Relaxed surfaces of Ni28In8N8Ga3Mg (Pm)

Miller indices refer to the conventional cell with roughly a = 7.6 Å, b = 7.5 Å, c = 9.8 Å, beta = 101.2°. A slab's termination, or an adsorbate's site, needn't be the most stable one. Unless it was free, the lattice is the bulk crystal's, which may come from another functional.

A (001) slab (3 Ga, 8 In, 1 Mg, 8 N and 28 Ni atoms), relaxed in RPBE with the first 8 atoms held:
48
Lattice="7.655 0 0 0 7.8106 0 0 0 22.2826" pbc="T T F"
In 0 1.907 11.111
In 3.828 1.943 11.145
Ni 1.944 3.907 11.136
Ni 5.711 3.907 11.136
Mg 0 5.908 11.078
In 3.828 5.869 11.144
Ni 1.916 7.807 11.124
Ni 5.739 7.807 11.124
In 0 1.949 6.871
In 3.828 1.963 6.873
In 3.828 5.844 6.873
In 0 5.858 6.877
Ni 1.898 3.907 7.322
Ni 5.757 3.907 7.322
Ni 1.925 7.804 7.303
Ni 5.73 7.804 7.303
Ni 0 7.807 9.139
Ni 3.828 0.01 9.16
Ni 1.921 1.95 9.195
Ni 5.734 1.95 9.195
Ni 0 3.907 9.208
N 1.907 3.913 9.19
Ni 3.828 3.894 9.167
N 5.748 3.913 9.19
Ni 1.919 5.858 9.203
Ni 5.736 5.858 9.203
N 1.91 7.799 9.171
N 5.745 7.799 9.171
Ni 1.942 1.891 13.143
Ni 5.713 1.891 13.143
Ni 1.951 5.934 13.15
Ni 5.704 5.934 13.15
Ga 3.828 3.911 13.233
In 0 3.953 13.194
Ga 0 7.762 13.192
Ga 3.828 0.002 13.308
Ni 1.869 0.005 14.901
Ni 5.786 0.005 14.901
Ni 0 1.863 14.929
Ni 3.828 2.006 14.935
Ni 2.019 3.909 14.933
Ni 5.636 3.909 14.933
Ni 3.828 5.812 14.954
Ni 0 5.951 14.968
N 1.91 1.955 15.08
N 5.745 1.955 15.08
N 1.914 5.863 15.093
N 5.741 5.863 15.093

A (001) slab with O added as an adsorbate (3 Ga, 8 In, 1 Mg, 8 N, 28 Ni and 1 O atoms), relaxed in RPBE with the first 28 atoms held:
49
Lattice="7.655 0 0 0 7.8106 0 0 0 22.2826" pbc="T T F"
N 1.914 5.863 5.94
N 5.741 5.863 5.94
N 1.91 1.955 5.952
N 5.745 1.955 5.952
Ni 1.869 0.005 6.132
Ni 5.786 0.005 6.132
Ni 0 1.863 6.104
Ni 3.828 2.006 6.098
Ni 2.019 3.909 6.1
Ni 5.636 3.909 6.1
Ni 3.828 5.812 6.079
Ni 0 5.951 6.064
Ga 3.828 0.002 7.725
Ga 3.828 3.911 7.8
In 0 3.953 7.838
Ga 0 7.762 7.84
Ni 1.942 1.891 7.89
Ni 5.713 1.891 7.89
Ni 1.951 5.934 7.883
Ni 5.704 5.934 7.883
In 0 1.907 9.921
In 3.828 1.943 9.887
Ni 1.944 3.907 9.897
Ni 5.711 3.907 9.897
In 3.828 5.869 9.889
Ni 1.916 7.807 9.909
Ni 5.739 7.807 9.909
Mg 0 5.908 9.954
Ni 1.922 1.978 11.749
Ni 5.737 5.844 11.667
Ni 5.731 1.934 11.781
N 1.907 3.935 11.837
Ni 1.918 5.884 11.804
N 1.909 0.011 11.864
Ni 3.826 0.054 11.943
Ni 3.837 3.887 11.928
N 5.746 3.911 11.932
Ni 7.645 3.906 11.893
N 5.744 7.788 11.88
Ni 7.654 0.034 11.955
Ni 1.918 0.241 13.738
Ni 1.907 3.81 13.694
Ni 5.739 7.338 13.689
Ni 5.747 4.508 13.76
In 3.903 1.969 14.211
In 7.585 1.964 14.22
In 0.259 5.919 14.291
In 3.572 5.913 14.292
O 5.745 2.876 14.882

A (001) slab with O added as an adsorbate (3 Ga, 8 In, 1 Mg, 8 N, 28 Ni and 1 O atoms), relaxed in RPBE with the first 28 atoms held:
49
Lattice="7.655 0 0 0 7.8106 0 0 0 22.2826" pbc="T T F"
N 1.914 5.863 5.94
N 5.741 5.863 5.94
N 1.91 1.955 5.952
N 5.745 1.955 5.952
Ni 1.869 0.005 6.132
Ni 5.786 0.005 6.132
Ni 0 1.863 6.104
Ni 3.828 2.006 6.098
Ni 2.019 3.909 6.1
Ni 5.636 3.909 6.1
Ni 3.828 5.812 6.079
Ni 0 5.951 6.064
Ga 3.828 0.002 7.725
Ga 3.828 3.911 7.8
In 0 3.953 7.838
Ga 0 7.762 7.84
Ni 1.942 1.891 7.89
Ni 5.713 1.891 7.89
Ni 1.951 5.934 7.883
Ni 5.704 5.934 7.883
In 0 1.907 9.921
In 3.828 1.943 9.887
Ni 1.944 3.907 9.897
Ni 5.711 3.907 9.897
In 3.828 5.869 9.889
Ni 1.916 7.807 9.909
Ni 5.739 7.807 9.909
Mg 0 5.908 9.954
Ni 3.828 0.008 11.771
Ni 1.922 1.947 11.843
Ni 5.733 1.947 11.843
Ni 0 3.907 11.767
N 1.903 3.91 11.838
Ni 3.828 3.893 11.82
N 5.752 3.91 11.838
Ni 1.924 5.851 11.837
Ni 5.731 5.851 11.837
N 1.904 7.794 11.864
N 5.751 7.794 11.864
Ni 0 7.807 12.097
Ni 1.809 3.901 13.714
Ni 5.846 3.901 13.714
Ni 2.144 7.801 13.717
Ni 5.511 7.801 13.717
In 0 1.901 14.185
In 0 5.899 14.176
In 3.828 2.18 14.288
In 3.828 5.611 14.291
O 3.828 7.796 14.924

A (001) slab (3 Ga, 8 In, 1 Mg, 8 N and 28 Ni atoms), relaxed in RPBE with the first 28 atoms held:
48
Lattice="7.655 0 0 0 7.8106 0 0 0 22.2826" pbc="T T F"
N 1.914 5.863 5.94
N 5.741 5.863 5.94
N 1.91 1.955 5.952
N 5.745 1.955 5.952
Ni 1.869 0.005 6.132
Ni 5.786 0.005 6.132
Ni 0 1.863 6.104
Ni 3.828 2.006 6.098
Ni 2.019 3.909 6.1
Ni 5.636 3.909 6.1
Ni 3.828 5.812 6.079
Ni 0 5.951 6.064
Ga 3.828 0.002 7.725
Ga 3.828 3.911 7.8
In 0 3.953 7.838
Ga 0 7.762 7.84
Ni 1.942 1.891 7.89
Ni 5.713 1.891 7.89
Ni 1.951 5.934 7.883
Ni 5.704 5.934 7.883
In 0 1.907 9.921
In 3.828 1.943 9.887
Ni 1.944 3.907 9.897
Ni 5.711 3.907 9.897
In 3.828 5.869 9.889
Ni 1.916 7.807 9.909
Ni 5.739 7.807 9.909
Mg 0 5.908 9.954
Ni 1.92 1.95 11.834
Ni 5.734 1.95 11.831
Ni 0 3.908 11.821
N 1.907 3.914 11.845
N 5.747 3.913 11.844
Ni 1.92 5.858 11.828
Ni 5.736 5.859 11.83
Ni 3.827 0.012 11.869
Ni 3.827 3.894 11.865
Ni 0 7.809 11.892
N 1.91 7.799 11.863
N 5.745 7.801 11.863
Ni 5.728 0.013 13.73
Ni 1.896 3.91 13.712
Ni 5.758 3.895 13.711
Ni 1.927 7.8 13.731
In 7.648 5.859 14.149
In 0.005 1.949 14.167
In 3.821 1.966 14.163
In 3.834 5.843 14.153

A (001) slab with CO added as an adsorbate (1 C, 3 Ga, 8 In, 1 Mg, 8 N, 28 Ni and 1 O atoms), relaxed in RPBE with the first 28 atoms held:
50
Lattice="7.655 0 0 0 7.8106 0 0 0 22.2826" pbc="T T F"
N 1.914 5.863 5.94
N 5.741 5.863 5.94
N 1.91 1.955 5.952
N 5.745 1.955 5.952
Ni 1.869 0.005 6.132
Ni 5.786 0.005 6.132
Ni 0 1.863 6.104
Ni 3.828 2.006 6.098
Ni 2.019 3.909 6.1
Ni 5.636 3.909 6.1
Ni 3.828 5.812 6.079
Ni 0 5.951 6.064
Ga 3.828 0.002 7.725
Ga 3.828 3.911 7.8
In 0 3.953 7.838
Ga 0 7.762 7.84
Ni 1.942 1.891 7.89
Ni 5.713 1.891 7.89
Ni 1.951 5.934 7.883
Ni 5.704 5.934 7.883
In 0 1.907 9.921
In 3.828 1.943 9.887
Ni 1.944 3.907 9.897
Ni 5.711 3.907 9.897
In 3.828 5.869 9.889
Ni 1.916 7.807 9.909
Ni 5.739 7.807 9.909
Mg 0 5.908 9.954
Ni 5.735 1.944 11.789
Ni 0.003 3.908 11.783
N 1.907 3.914 11.824
Ni 3.825 3.896 11.821
N 5.749 3.915 11.823
Ni 5.738 5.865 11.78
N 5.747 7.8 11.844
Ni 3.818 0.011 11.945
Ni 1.919 1.942 11.911
Ni 1.921 5.866 11.905
N 1.912 7.801 11.924
Ni 0.013 -0.001 11.958
Ni 1.902 3.906 13.694
Ni 5.751 3.91 13.691
Ni 5.738 7.804 13.714
Ni 1.921 7.809 13.888
In 3.886 2.016 14.095
In 7.598 2.007 14.099
In 3.884 5.795 14.094
In 7.602 5.805 14.086
C 1.921 7.809 15.66
O 1.921 7.808 16.824
